Relaxed point defects in AlSbZnTe (Pmn21)

Each is one defect in a periodic cell, named by the atoms that it adds and removes. Nearby atoms may have rearranged, and its site needn't be the most stable one. Unless it was free, the lattice is the bulk crystal's, which may come from another functional.

One interstitial Sb atom (Al12Sb13Te12Zn12, charge +1), loosely relaxed in r2SCAN:
49
Lattice="0 8.6945 -6.1414 0 8.6945 6.1414 13.0477 0 0" pbc="T T T"
Sb 2.251 9.703 -4.75
Sb 10.831 9.699 -4.725
Sb 6.558 9.763 -4.639
Zn 2.279 11.835 -3.285
Zn 10.648 11.844 -3.278
Al 6.551 7.616 -3.113
Zn 6.523 11.888 -3.135
Al 10.84 7.681 -3.009
Al 2.26 7.787 -2.932
Te 12.947 11.677 -1.941
Te 4.366 12.015 -1.594
Te 8.665 11.994 -1.561
Te 0.008 3.227 -1.488
Te 8.676 3.257 -1.464
Sb 0.005 7.607 -1.541
Sb 8.672 7.601 -1.531
Sb 4.45 7.682 -1.501
Te 4.443 3.242 -1.44
Sb 1.08 14.095 -1.13
Al 4.446 0.981 -0.068
Al 8.662 0.991 -0.084
Zn 4.404 5.527 -0.065
Al 8.658 9.794 -0.06
Al 0.01 0.995 -0.013
Zn 0.029 5.477 -0.046
Zn 8.69 5.496 -0.023
Al 13.042 9.785 -0.019
Al 4.456 9.866 -0.048
Zn 4.291 14.204 -0.022
Zn 8.7 14.179 -0.048
Zn 0.107 14.083 1.158
Te 2.226 5.419 1.439
Sb 10.833 9.868 1.444
Sb 2.239 9.957 1.381
Te 6.537 5.396 1.52
Te 10.872 5.386 1.472
Sb 6.555 9.846 1.534
Te 6.549 14.095 1.536
Te 10.707 14.079 1.786
Te 2.57 14.121 2.082
Al 2.233 7.742 2.819
Al 10.729 7.636 2.866
Al 6.503 7.612 2.981
Zn 6.552 11.911 3.081
Zn 10.83 11.794 3.183
Zn 2.255 11.746 3.254
Sb 13.003 7.825 4.195
Sb 8.668 7.543 4.513
Sb 4.322 7.565 4.491

One interstitial Sb atom (Al12Sb13Te12Zn12, charge +3), relaxed in r2SCAN:
49
Lattice="0 8.6945 -6.1414 0 8.6945 6.1414 13.0477 0 0" pbc="T T T"
Sb 8.686 7.732 -4.632
Sb 2.175 9.823 -4.609
Sb 6.482 9.872 -4.641
Sb 10.923 9.863 -4.63
Al 2.184 7.639 -3.124
Zn 2.179 11.894 -3.04
Zn 6.511 11.956 -3.007
Zn 10.907 11.96 -3.014
Al 11.057 7.636 -2.938
Al 6.343 7.65 -2.924
Te 8.698 3.463 -1.611
Te 4.357 3.314 -1.46
Te 13.037 3.308 -1.459
Sb 8.704 7.62 -1.493
Te 0.015 11.983 -1.494
Te 4.351 11.987 -1.496
Te 8.71 11.952 -1.546
Sb 0.125 7.593 -1.447
Sb 4.229 7.598 -1.433
Al 8.708 1.317 -0.184
Al 0.065 1.034 -0.074
Al 4.288 1.034 -0.08
Zn 8.708 14.085 -0.114
Al 0.036 9.799 0.024
Al 4.316 9.808 0.031
Al 8.702 9.825 0.045
Zn 0.089 14.193 -0.018
Zn 4.276 14.198 -0.014
Zn 0.033 5.478 0.069
Zn 4.328 5.479 0.077
Zn 8.701 5.503 0.083
Sb 6.512 9.821 1.516
Sb 10.891 9.819 1.516
Te 2.177 5.391 1.611
Te 6.53 5.422 1.582
Te 10.879 5.428 1.577
Sb 2.173 9.859 1.564
Te 2.185 14.084 1.612
Te 6.456 14.116 1.585
Te 10.941 14.105 1.568
Al 2.177 7.648 3.014
Al 6.45 7.653 3.048
Al 10.954 7.653 3.05
Zn 6.462 11.872 3.096
Zn 10.932 11.875 3.092
Zn 2.174 11.899 3.158
Sb 8.7 7.665 4.516
Sb 0.042 7.565 4.576
Sb 4.314 7.564 4.572

One interstitial Sb atom (Al12Sb13Te12Zn12, charge -1), loosely relaxed in r2SCAN:
49
Lattice="0 8.6945 -6.1414 0 8.6945 6.1414 13.0477 0 0" pbc="T T T"
Sb 2.159 9.889 -4.633
Sb 6.414 9.903 -4.6
Sb 10.808 9.872 -4.601
Al 10.82 7.641 -3.16
Al 2.151 7.675 -3.19
Al 6.461 7.676 -3.176
Zn 2.096 11.926 -3.012
Zn 10.663 11.879 -2.954
Zn 6.41 11.91 -2.947
Sb 8.623 7.613 -1.67
Sb 13.036 7.636 -1.701
Te 8.628 3.207 -1.594
Te 13.032 3.2 -1.597
Te 4.319 3.258 -1.583
Sb 4.311 7.595 -1.647
Te 12.956 11.913 -1.422
Te 4.246 11.964 -1.405
Te 8.526 11.858 -1.297
Zn 0.381 5.481 -0.376
Zn 8.614 5.467 -0.271
Zn 4.478 5.496 -0.154
Al 4.298 1.086 -0.041
Al 4.285 9.682 -0.019
Al 12.98 9.673 0.01
Zn 8.617 14.185 0.033
Zn 12.98 14.177 0.014
Al 8.594 1.124 0.079
Al 13.007 1.095 0.057
Al 8.599 9.615 0.075
Zn 4.273 14.189 0.074
Te 2.503 5.381 1.535
Sb 2.121 9.684 1.498
Sb 6.42 9.661 1.543
Sb 10.807 9.659 1.534
Te 6.414 5.384 1.598
Te 2.096 14.066 1.59
Te 6.455 14.076 1.595
Te 10.807 14.057 1.583
Te 12.385 5.493 1.901
Sb 9.652 5.343 2.02
Zn 2.142 11.79 3.008
Zn 6.472 11.798 3.005
Zn 10.825 11.794 3.018
Al 2.085 7.547 3.081
Al 10.752 7.528 3.125
Al 6.442 7.564 3.154
Sb 4.252 7.561 4.646
Sb 12.967 7.628 4.681
Sb 8.597 7.66 4.737

One interstitial Sb atom (Al12Sb13Te12Zn12, charge -3), loosely relaxed in r2SCAN:
49
Lattice="0 8.6945 -6.1414 0 8.6945 6.1414 13.0477 0 0" pbc="T T T"
Sb 2.16 9.946 -4.786
Sb 10.816 9.769 -4.605
Sb 6.47 9.951 -4.521
Al 2.353 7.699 -3.469
Zn 7.313 12.193 -3.337
Al 10.927 7.605 -3.093
Al 6.575 7.718 -3.055
Zn 2.16 11.773 -2.885
Zn 10.936 11.757 -2.882
Sb 0.278 7.651 -1.945
Sb 4.302 7.629 -1.686
Te 12.973 3.204 -1.557
Te 4.264 3.31 -1.587
Sb 8.742 7.572 -1.524
Te 4.451 11.932 -1.543
Te 8.52 3.285 -1.44
Te 0.004 11.738 -1.327
Te 8.731 11.696 -1.089
Zn 0.517 5.488 -0.427
Zn 4.069 5.575 -0.118
Al 4.259 9.747 -0.055
Al 12.953 0.977 -0.036
Al 4.378 1.14 -0.038
Zn 8.522 5.52 0.042
Zn 4.332 14.073 -0.006
Zn 8.631 14.104 0.03
Zn 13.022 14.054 -0.02
Al 8.581 1.059 0.07
Al 12.812 9.194 0.22
Al 8.65 9.535 0.313
Te 11.732 6.756 0.783
Te 6.139 5.561 1.432
Sb 2.083 9.642 1.484
Te 2.166 13.985 1.525
Sb 6.353 9.71 1.596
Te 6.482 14.135 1.626
Te 10.827 14.091 1.58
Te 2.154 5.289 1.672
Sb 10.746 9.813 1.861
Sb 9.522 4.966 2.322
Zn 2.079 11.737 3.024
Zn 6.461 11.874 3.032
Al 10.645 7.373 3.119
Al 2.076 7.545 3.109
Al 6.357 7.576 3.136
Zn 10.68 11.997 3.171
Sb 12.913 7.468 4.609
Sb 4.228 7.562 4.7
Sb 8.523 7.588 4.721

One interstitial Sb atom (Al12Sb13Te12Zn12, charge +2, atomic moments summing to 0.5 μB), relaxed in r2SCAN:
49
Lattice="0 8.6945 -6.1414 0 8.6945 6.1414 13.0477 0 0" pbc="T T T"
Sb 8.769 7.681 -4.683
Sb 2.137 9.816 -4.602
Sb 10.884 9.852 -4.632
Sb 6.37 9.975 -4.632
Al 2.195 7.645 -3.093
Al 11.03 7.54 -3.012
Al 6.372 7.759 -3.019
Zn 2.175 11.887 -3.044
Zn 10.872 11.93 -3.004
Zn 6.446 12.016 -3.026
Te 8.72 3.444 -1.593
Te 4.344 3.352 -1.496
Sb 0.093 7.566 -1.478
Sb 4.278 7.617 -1.457
Sb 8.695 7.637 -1.527
Te 0.006 11.945 -1.512
Te 4.322 12.021 -1.468
Te 8.672 11.961 -1.543
Te 0.02 3.27 -1.436
Al 4.245 1.116 -0.065
Al 8.58 1.316 -0.087
Zn 8.84 14.063 -0.055
Al 0.023 1.008 -0.043
Zn 8.695 5.535 0.047
Al 0.022 9.761 0.011
Al 4.322 9.811 0.03
Al 8.704 9.813 0.032
Zn 0.139 14.139 -0.027
Zn 4.319 14.235 0.003
Zn 0.023 5.472 0.069
Zn 4.33 5.508 0.064
Sb 6.519 9.845 1.523
Sb 10.889 9.772 1.521
Te 2.179 5.399 1.612
Te 10.864 5.402 1.58
Te 6.527 5.48 1.578
Sb 2.164 9.843 1.553
Te 11.09 13.948 1.586
Te 2.22 14.103 1.611
Te 6.49 14.145 1.583
Al 2.174 7.65 3.036
Al 10.939 7.619 3.06
Al 6.451 7.686 3.066
Zn 10.97 11.797 3.128
Zn 2.17 11.906 3.122
Zn 6.496 11.91 3.094
Sb 8.698 7.68 4.538
Sb 0.031 7.541 4.59
Sb 4.314 7.617 4.598

One interstitial Al atom (Al13Sb12Te12Zn12, charge +3), relaxed in r2SCAN:
49
Lattice="0 8.6945 -6.1414 0 8.6945 6.1414 13.0477 0 0" pbc="T T T"
Sb 6.505 9.754 -4.673
Sb 10.909 9.758 -4.685
Sb 2.182 9.803 -4.588
Al 6.446 7.531 -3.107
Al 10.95 7.536 -3.111
Al 2.174 7.577 -3.133
Al 8.713 9.787 -3.097
Zn 2.177 11.92 -3.078
Zn 6.433 11.928 -3.084
Zn 10.972 11.925 -3.086
Sb 8.696 7.54 -1.574
Sb 0.031 7.564 -1.567
Sb 4.316 7.56 -1.566
Te 0.004 3.289 -1.525
Te 4.357 3.288 -1.52
Te 8.702 3.28 -1.543
Te 0.022 11.969 -1.514
Te 4.334 11.969 -1.513
Te 8.703 11.969 -1.507
Al 8.704 1.03 -0.128
Al 0.156 1.057 -0.134
Al 4.212 1.054 -0.132
Al 0.029 9.737 -0.051
Al 4.327 9.735 -0.051
Zn 0.042 5.481 -0.012
Zn 4.312 5.481 -0.01
Zn 0.027 14.174 0.001
Zn 4.324 14.174 0
Zn 8.706 5.31 0.13
Al 8.701 9.726 0.086
Zn 8.698 14.39 0.147
Te 6.501 5.404 1.538
Te 10.906 5.402 1.543
Sb 2.178 9.79 1.489
Sb 6.483 9.777 1.492
Sb 10.921 9.78 1.492
Te 6.508 14.038 1.548
Te 10.89 14.041 1.546
Te 2.178 5.403 1.563
Te 2.175 14.052 1.556
Al 2.176 7.632 3.025
Al 6.499 7.626 3.036
Al 10.904 7.629 3.038
Zn 6.512 11.836 3.072
Zn 10.892 11.839 3.072
Zn 2.181 11.851 3.059
Sb 8.701 7.549 4.512
Sb 0.008 7.547 4.573
Sb 4.347 7.545 4.571

Te in place of one Al atom (Al11Sb12Te13Zn12, charge +1), relaxed in r2SCAN:
48
Lattice="0 8.6945 -6.1414 0 8.6945 6.1414 13.0477 0 0" pbc="T T T"
Sb 6.526 9.794 -4.618
Sb 2.363 9.712 -4.457
Sb 10.693 9.726 -4.473
Al 6.526 7.611 -3.092
Al 2.19 7.507 -3.002
Al 10.863 7.518 -3.011
Zn 2.173 11.914 -3.035
Zn 6.524 11.871 -3.046
Zn 10.872 11.916 -3.035
Te 13.031 3.745 -1.84
Te 4.339 3.293 -1.492
Te 8.698 3.289 -1.5
Sb 0.001 7.647 -1.529
Sb 4.379 7.55 -1.524
Sb 8.677 7.551 -1.529
Te -0.001 11.982 -1.507
Te 4.35 11.981 -1.503
Te 8.696 11.971 -1.502
Al 4.393 1.049 -0.069
Al 8.655 1.045 -0.075
Te 0.012 1.084 -0.005
Zn 8.684 5.474 0.042
Zn 13.045 5.58 0.032
Al 4.339 9.748 -0.026
Al 8.701 9.742 -0.022
Al 0 9.792 -0.001
Zn 4.396 14.21 -0.022
Zn 8.642 14.207 -0.027
Zn 4.37 5.479 0.053
Zn 13.046 14.104 0.108
Sb 2.174 9.82 1.513
Sb 6.517 9.828 1.483
Sb 10.87 9.815 1.509
Te 2.237 14.108 1.514
Te 10.804 14.113 1.51
Te 2.161 5.398 1.579
Te 6.53 5.387 1.598
Te 10.884 5.402 1.582
Te 6.521 14.084 1.575
Al 2.207 7.648 3.034
Al 6.516 7.658 2.996
Al 10.833 7.651 3.039
Zn 2.215 11.92 3.042
Zn 10.812 11.918 3.027
Zn 6.518 11.873 3.093
Sb 13.044 7.37 4.537
Sb 8.664 7.578 4.548
Sb 4.371 7.581 4.552

Te in place of one Al atom (Al11Sb12Te13Zn12, charge +2, atomic moments summing to 0.6 μB), relaxed in r2SCAN:
48
Lattice="0 8.6945 -6.1414 0 8.6945 6.1414 13.0477 0 0" pbc="T T T"
Sb 6.524 9.798 -4.607
Sb 2.371 9.757 -4.486
Sb 10.679 9.755 -4.49
Al 6.524 7.606 -3.101
Zn 6.523 11.886 -3.051
Al 2.191 7.523 -3.03
Al 10.856 7.521 -3.031
Zn 10.873 11.944 -3.021
Zn 2.171 11.951 -3.024
Te 13.043 3.658 -1.717
Sb -0.001 7.626 -1.561
Te 4.35 3.303 -1.497
Te 8.697 3.302 -1.501
Sb 4.373 7.576 -1.541
Sb 8.675 7.575 -1.542
Te -0.001 11.97 -1.508
Te 4.352 11.974 -1.509
Te 8.692 11.971 -1.507
Al 4.417 1.052 -0.102
Al 8.63 1.051 -0.103
Te 0.004 1.032 0.001
Zn 4.368 5.496 0.028
Zn 8.683 5.494 0.026
Al 4.348 9.755 -0.018
Al 8.694 9.752 -0.017
Al 13.046 9.767 0.006
Zn 4.393 14.186 -0.014
Zn 8.642 14.186 -0.015
Zn 13.045 5.606 0.079
Zn 13.045 14.094 0.108
Sb 2.172 9.821 1.51
Sb 6.52 9.82 1.495
Sb 10.87 9.819 1.51
Te 2.216 14.095 1.532
Te 10.823 14.096 1.527
Te 2.173 5.416 1.579
Te 6.525 5.392 1.576
Te 10.873 5.413 1.583
Te 6.519 14.077 1.574
Al 6.52 7.644 2.997
Al 2.235 7.66 3.032
Al 10.807 7.659 3.033
Zn 10.811 11.907 3.045
Zn 2.232 11.906 3.052
Zn 6.522 11.872 3.086
Sb 13.045 7.358 4.513
Sb 4.378 7.562 4.564
Sb 8.663 7.561 4.563

Sb in place of one Zn atom (Al12Sb13Te12Zn11, charge +3), loosely relaxed in r2SCAN:
48
Lattice="0 8.6945 -6.1414 0 8.6945 6.1414 13.0477 0 0" pbc="T T T"
Sb 2.19 9.8 -4.625
Sb 6.52 9.789 -4.641
Sb 10.842 9.804 -4.631
Al 2.299 7.595 -3.14
Al 6.528 7.621 -3.121
Al 10.758 7.601 -3.139
Zn 6.523 11.853 -3.072
Zn 2.177 11.805 -2.994
Zn 10.866 11.79 -2.979
Sb 0.006 7.793 -1.712
Te 13.046 3.153 -1.606
Te 4.363 3.267 -1.488
Te 8.684 3.266 -1.491
Sb 4.385 7.592 -1.548
Sb 8.67 7.589 -1.546
Te 0.001 12.005 -1.5
Te 4.36 11.993 -1.521
Te 8.68 11.993 -1.513
Zn 4.46 5.484 -0.069
Zn 8.597 5.481 -0.063
Al 4.367 1.028 -0.032
Al 8.671 1.03 -0.037
Sb 13.041 5.498 -0.006
Al 4.378 9.776 -0.041
Al 8.67 9.771 -0.039
Zn 4.379 14.172 0.011
Zn 8.661 14.177 0.012
Zn 13.042 14.203 0.036
Al 13.043 0.975 0.068
Al 0.003 9.854 0.073
Sb 2.208 9.826 1.501
Sb 6.523 9.828 1.502
Sb 10.842 9.822 1.498
Te 2.182 14.094 1.545
Te 10.858 14.095 1.546
Te 2.282 5.424 1.642
Te 6.523 5.389 1.598
Te 6.52 14.081 1.579
Te 10.756 5.409 1.659
Al 6.52 7.654 3.011
Zn 2.299 11.921 3.04
Zn 10.749 11.917 3.036
Al 2.182 7.734 3.107
Al 10.857 7.73 3.102
Zn 6.522 11.884 3.083
Sb 4.377 7.55 4.577
Sb 8.665 7.551 4.576
Sb 13.043 7.576 4.58

Sb in place of one Al atom (Al11Sb13Te12Zn12, charge +1, atomic moments summing to 0.6 μB), relaxed in r2SCAN:
48
Lattice="0 8.6945 -6.1414 0 8.6945 6.1414 13.0477 0 0" pbc="T T T"
Sb 6.521 9.806 -4.625
Sb 2.32 9.772 -4.504
Sb 10.723 9.773 -4.506
Al 6.523 7.627 -3.095
Al 2.191 7.562 -3.037
Al 10.854 7.562 -3.037
Zn 2.179 11.927 -3.018
Zn 6.524 11.88 -3.05
Zn 10.866 11.925 -3.017
Te -0.001 3.578 -1.7
Sb 13.046 7.618 -1.555
Te 4.348 3.292 -1.501
Te 8.698 3.287 -1.502
Sb 4.369 7.568 -1.537
Sb 8.676 7.564 -1.537
Te 4.357 11.983 -1.494
Te 8.689 11.979 -1.491
Te 13.046 11.967 -1.5
Al 4.385 1.055 -0.06
Al 8.658 1.05 -0.059
Sb -0.001 1.086 -0.041
Zn 4.368 5.486 0.023
Zn 8.681 5.48 0.022
Zn 0 5.579 0.049
Al 8.696 9.748 -0.018
Al 4.348 9.751 -0.019
Al 13.046 9.762 -0.003
Zn 4.386 14.202 -0.013
Zn 8.653 14.199 -0.011
Zn 13.044 14.114 0.084
Sb 2.174 9.809 1.509
Sb 6.522 9.815 1.499
Sb 10.87 9.806 1.51
Te 2.213 14.11 1.536
Te 10.828 14.109 1.539
Te 2.178 5.396 1.57
Te 6.524 5.391 1.587
Te 10.87 5.396 1.57
Te 6.52 14.091 1.58
Al 2.208 7.635 3.03
Al 6.521 7.644 3.02
Al 10.835 7.633 3.032
Zn 2.229 11.908 3.036
Zn 10.818 11.906 3.036
Zn 6.523 11.874 3.086
Sb 13.046 7.384 4.512
Sb 4.362 7.58 4.564
Sb 8.679 7.576 4.564

Zn in place of one Te atom (Al12Sb12Te11Zn13, charge -2), relaxed in r2SCAN:
48
Lattice="0 8.6945 -6.1414 0 8.6945 6.1414 13.0477 0 0" pbc="T T T"
Sb 6.527 9.787 -4.663
Sb 2.177 9.898 -4.533
Sb 10.894 9.905 -4.51
Al 2.152 7.593 -3.156
Al 10.899 7.591 -3.152
Al 6.53 7.645 -3.057
Zn 6.531 11.877 -3.118
Zn 2.145 11.831 -2.599
Zn 10.959 11.816 -2.519
Sb 0.002 7.419 -1.591
Sb 4.324 7.583 -1.576
Sb 8.732 7.582 -1.565
Te 0.001 3.303 -1.507
Te 4.312 3.291 -1.517
Te 8.738 3.283 -1.515
Zn 0.057 11.97 -1.491
Te 4.496 11.99 -1.447
Te 8.572 11.985 -1.442
Zn 13.018 14.119 -0.502
Al 13.019 9.787 -0.434
Al 4.299 1.059 -0.004
Al 8.766 1.066 0.019
Zn 4.279 5.521 0.032
Zn 8.785 5.506 0.034
Al 8.689 9.747 0.009
Al 4.339 9.751 -0.005
Zn 4.324 14.219 0.036
Zn 8.707 14.214 0.035
Al 0.004 1.133 0.05
Zn 13.045 5.45 0.107
Sb 2.074 9.812 1.366
Sb 10.95 9.792 1.387
Te 6.533 5.418 1.548
Sb 6.509 9.768 1.539
Te 2.095 14.095 1.467
Te 10.929 14.09 1.474
Te 6.521 14.121 1.596
Te 10.882 5.327 1.694
Te 2.176 5.353 1.67
Al 2.143 7.691 2.977
Al 10.886 7.674 2.99
Zn 2.142 11.868 2.986
Zn 10.907 11.862 2.99
Al 6.521 7.622 3.098
Zn 6.523 11.873 3.097
Sb 13.041 7.758 4.549
Sb 4.304 7.595 4.569
Sb 8.73 7.602 4.584

Zn in place of one Te atom (Al12Sb12Te11Zn13, charge -4), relaxed in r2SCAN:
48
Lattice="0 8.6945 -6.1414 0 8.6945 6.1414 13.0477 0 0" pbc="T T T"
Sb 2.167 9.823 -4.677
Sb 6.524 9.825 -4.665
Sb 10.876 9.838 -4.676
Al 2.16 7.683 -3.09
Al 6.53 7.684 -3.094
Al 10.903 7.695 -3.091
Zn 1.805 11.796 -2.886
Zn 6.525 11.843 -2.937
Zn 11.248 11.813 -2.892
Sb 4.36 7.658 -1.564
Sb 8.701 7.671 -1.565
Te 4.348 3.275 -1.488
Te 8.707 3.29 -1.491
Te 13.046 3.309 -1.508
Sb 0.009 7.67 -1.525
Te 4.306 11.96 -1.517
Te 8.746 11.987 -1.522
Zn 0.001 12.105 -1.471
Al 0.013 10.089 -0.246
Al 13.043 1.002 -0.113
Al 4.324 1 -0.036
Al 8.722 1.01 -0.042
Zn 0.002 5.561 -0.035
Zn 4.305 5.56 -0.011
Zn 8.741 5.574 -0.01
Al 4.317 9.798 0.037
Al 8.742 9.819 0.029
Zn 0.005 13.899 -0.048
Zn 4.324 14.141 0.03
Zn 8.715 14.155 0.033
Te 2.188 5.374 1.539
Te 6.523 5.363 1.544
Te 10.86 5.391 1.535
Sb 2.109 9.749 1.513
Sb 6.532 9.794 1.525
Sb 10.95 9.768 1.505
Te 2.193 14.132 1.638
Te 6.521 14.103 1.612
Te 10.856 14.152 1.625
Al 2.136 7.585 3.039
Al 6.518 7.584 3.029
Al 10.895 7.603 3.034
Zn 2.169 11.85 3.046
Zn 10.881 11.872 3.033
Zn 6.526 11.864 3.115
Sb 4.349 7.523 4.561
Sb 8.684 7.53 4.559
Sb 13.036 7.473 4.618

Zn in place of one Te atom (Al12Sb12Te11Zn13, charge -1, atomic moments summing to 0.5 μB), loosely relaxed in r2SCAN:
48
Lattice="0 8.6945 -6.1414 0 8.6945 6.1414 13.0477 0 0" pbc="T T T"
Sb 2.194 9.777 -4.593
Sb 6.531 9.8 -4.643
Sb 10.943 9.99 -4.449
Al 2.151 7.496 -3.195
Al 6.513 7.639 -3.064
Al 10.911 7.671 -3.094
Zn 6.518 11.888 -3.099
Zn 2.124 11.624 -2.696
Zn 10.909 12.164 -2.712
Sb 0.039 7.439 -1.579
Sb 4.309 7.532 -1.58
Sb 8.715 7.614 -1.571
Te 0.017 3.28 -1.506
Te 4.335 3.29 -1.502
Te 8.746 3.295 -1.512
Te 4.435 11.936 -1.453
Zn 13.046 11.892 -1.507
Te 8.599 12.039 -1.456
Zn 12.636 14.085 -0.51
Al 0.179 9.745 -0.303
Al 4.343 1.047 -0.026
Al 13.044 1.106 0.044
Zn 8.718 5.524 -0.007
Al 4.389 9.697 -0.005
Al 8.737 9.786 -0.016
Zn 4.29 14.163 0.04
Zn 8.653 14.261 0.03
Al 8.784 1.122 0.07
Zn 0.042 5.436 0.081
Zn 4.285 5.495 0.07
Sb 11.01 9.873 1.344
Te 2.02 14.007 1.402
Sb 2.193 9.75 1.475
Sb 6.564 9.777 1.528
Te 10.84 14.147 1.538
Te 6.535 5.429 1.576
Te 10.865 5.465 1.602
Te 6.489 14.112 1.594
Te 2.159 5.279 1.706
Al 2.174 7.599 3.036
Al 10.894 7.771 2.971
Zn 2.174 11.87 3.013
Zn 10.918 11.884 3.01
Al 6.554 7.644 3.109
Zn 6.53 11.873 3.095
Sb 13.026 7.706 4.548
Sb 4.345 7.556 4.591
Sb 8.765 7.666 4.606

Zn in place of one Te atom (Al12Sb12Te11Zn13, charge -3, atomic moments summing to 0.5 μB), relaxed in r2SCAN:
48
Lattice="0 8.6945 -6.1414 0 8.6945 6.1414 13.0477 0 0" pbc="T T T"
Sb 2.164 9.732 -4.711
Sb 10.884 9.876 -4.654
Sb 6.517 9.82 -4.645
Al 2.172 7.609 -3.113
Al 6.51 7.665 -3.09
Zn 11.279 12.021 -3.091
Al 10.898 7.746 -3.048
Zn 1.667 11.547 -2.868
Zn 6.517 11.849 -2.937
Sb 8.682 7.684 -1.559
Te 8.779 12.016 -1.554
Te 0.013 3.302 -1.495
Te 4.359 3.285 -1.48
Te 8.702 3.289 -1.495
Sb 4.343 7.604 -1.545
Sb 0.042 7.687 -1.53
Te 4.26 11.923 -1.526
Zn 12.928 12.113 -1.425
Al 0.214 10.073 -0.201
Al 13.026 0.983 -0.108
Al 4.348 1.012 -0.045
Al 8.718 1.034 -0.018
Zn 0.042 5.575 -0.029
Zn 8.674 5.565 -0.044
Al 4.367 9.768 0.028
Al 8.781 9.85 0.007
Zn 12.91 13.919 0.023
Zn 4.321 14.115 0.007
Zn 8.719 14.181 0.004
Zn 4.277 5.53 0.054
Sb 11.022 9.842 1.447
Te 10.84 5.483 1.462
Sb 6.575 9.811 1.515
Te 2.146 5.287 1.617
Te 6.516 5.372 1.569
Sb 2.205 9.725 1.573
Te 2.163 14.077 1.592
Te 6.517 14.105 1.583
Te 10.813 14.192 1.678
Al 6.537 7.609 3.032
Al 10.909 7.674 3
Al 2.139 7.53 3.066
Zn 2.184 11.854 3.073
Zn 6.525 11.882 3.098
Zn 10.892 11.885 3.053
Sb 4.362 7.52 4.567
Sb 13.016 7.45 4.613
Sb 8.714 7.574 4.552

Zn in place of one Te atom (Al12Sb12Te11Zn13, charge +3, atomic moments summing to 0.4 μB), relaxed in r2SCAN:
48
Lattice="0 8.6945 -6.1414 0 8.6945 6.1414 13.0477 0 0" pbc="T T T"
Sb 2.133 9.738 -4.615
Sb 10.925 9.747 -4.604
Sb 6.528 9.86 -4.546
Zn 2.478 11.909 -3.207
Zn 10.553 11.922 -3.218
Al 6.516 7.638 -3.086
Al 2.23 7.558 -3.039
Al 10.802 7.567 -3.034
Zn 6.524 11.962 -3.025
Zn 0.005 10.334 -2.632
Sb 13.04 7.487 -1.578
Te 0.005 3.34 -1.505
Te 4.339 3.343 -1.471
Te 8.713 3.342 -1.47
Sb 4.377 7.597 -1.52
Sb 8.655 7.6 -1.519
Te 4.368 12.022 -1.443
Te 8.682 12.034 -1.443
Al 0.001 1.117 -0.08
Al 4.425 1.141 -0.003
Al 8.628 1.143 -0.004
Zn 8.667 5.533 0.05
Al 13.045 9.639 0.011
Al 4.383 9.766 -0.007
Al 8.664 9.773 -0.013
Zn 4.377 14.262 0.027
Zn 8.679 14.273 0.03
Zn 0.012 5.435 0.116
Zn 4.379 5.53 0.056
Zn -0.001 14.682 0.344
Sb 2.183 9.852 1.472
Sb 6.526 9.862 1.542
Sb 10.859 9.863 1.469
Te 2.176 5.451 1.615
Te 6.528 5.461 1.634
Te 10.878 5.453 1.602
Te 2.209 14.077 1.582
Te 6.526 14.118 1.587
Te 10.84 14.082 1.588
Al 2.21 7.701 3.068
Al 6.527 7.709 3.076
Al 10.851 7.703 3.055
Zn 2.182 11.87 3.113
Zn 6.525 11.921 3.123
Zn 10.87 11.875 3.117
Sb 0.003 7.643 4.536
Sb 4.354 7.651 4.626
Sb 8.71 7.658 4.623

Zn in place of one Sb atom (Al12Sb11Te12Zn13, charge +1), relaxed in r2SCAN:
48
Lattice="0 8.6945 -6.1414 0 8.6945 6.1414 13.0477 0 0" pbc="T T T"
Sb 2.011 9.704 -4.811
Sb 6.427 9.827 -4.638
Sb 10.746 9.907 -4.573
Zn 2.189 11.802 -3.192
Al 2.157 7.656 -3.119
Al 6.518 7.656 -3.112
Al 10.875 7.723 -3.071
Zn 6.503 11.897 -3.065
Zn 10.814 12.01 -3.036
Sb 0.003 7.587 -1.573
Sb 4.347 7.595 -1.593
Sb 8.699 7.592 -1.566
Te 0.019 11.956 -1.57
Te 4.312 11.95 -1.552
Te 4.38 3.258 -1.531
Te 8.727 3.344 -1.482
Te 13.024 3.343 -1.517
Te 8.672 12.004 -1.481
Al 4.283 1.02 -0.072
Al 12.731 1.07 -0.129
Zn 4.416 5.485 -0.066
Zn 4.395 14.169 -0.063
Al 8.603 1.129 0.01
Zn 0.016 5.538 0.035
Al 0.071 9.735 -0.023
Al 4.376 9.752 -0.038
Al 8.717 9.752 -0.023
Zn 8.638 14.211 -0.009
Zn 8.76 5.555 0.053
Zn 0.036 13.661 0.37
Te 2.25 5.321 1.467
Sb 2.223 9.74 1.52
Sb 6.555 9.827 1.495
Sb 10.933 9.899 1.501
Te 10.842 14.202 1.54
Te 6.564 5.412 1.557
Te 2.255 14.077 1.591
Te 6.515 14.099 1.58
Te 10.953 5.581 1.705
Al 2.211 7.468 3.002
Al 6.548 7.649 3.006
Zn 2.194 11.81 3.101
Zn 6.56 11.887 3.084
Zn 10.87 11.974 3.073
Al 10.819 7.855 3.172
Zn 0.224 7.994 4.279
Sb 4.392 7.553 4.533
Sb 8.662 7.645 4.637
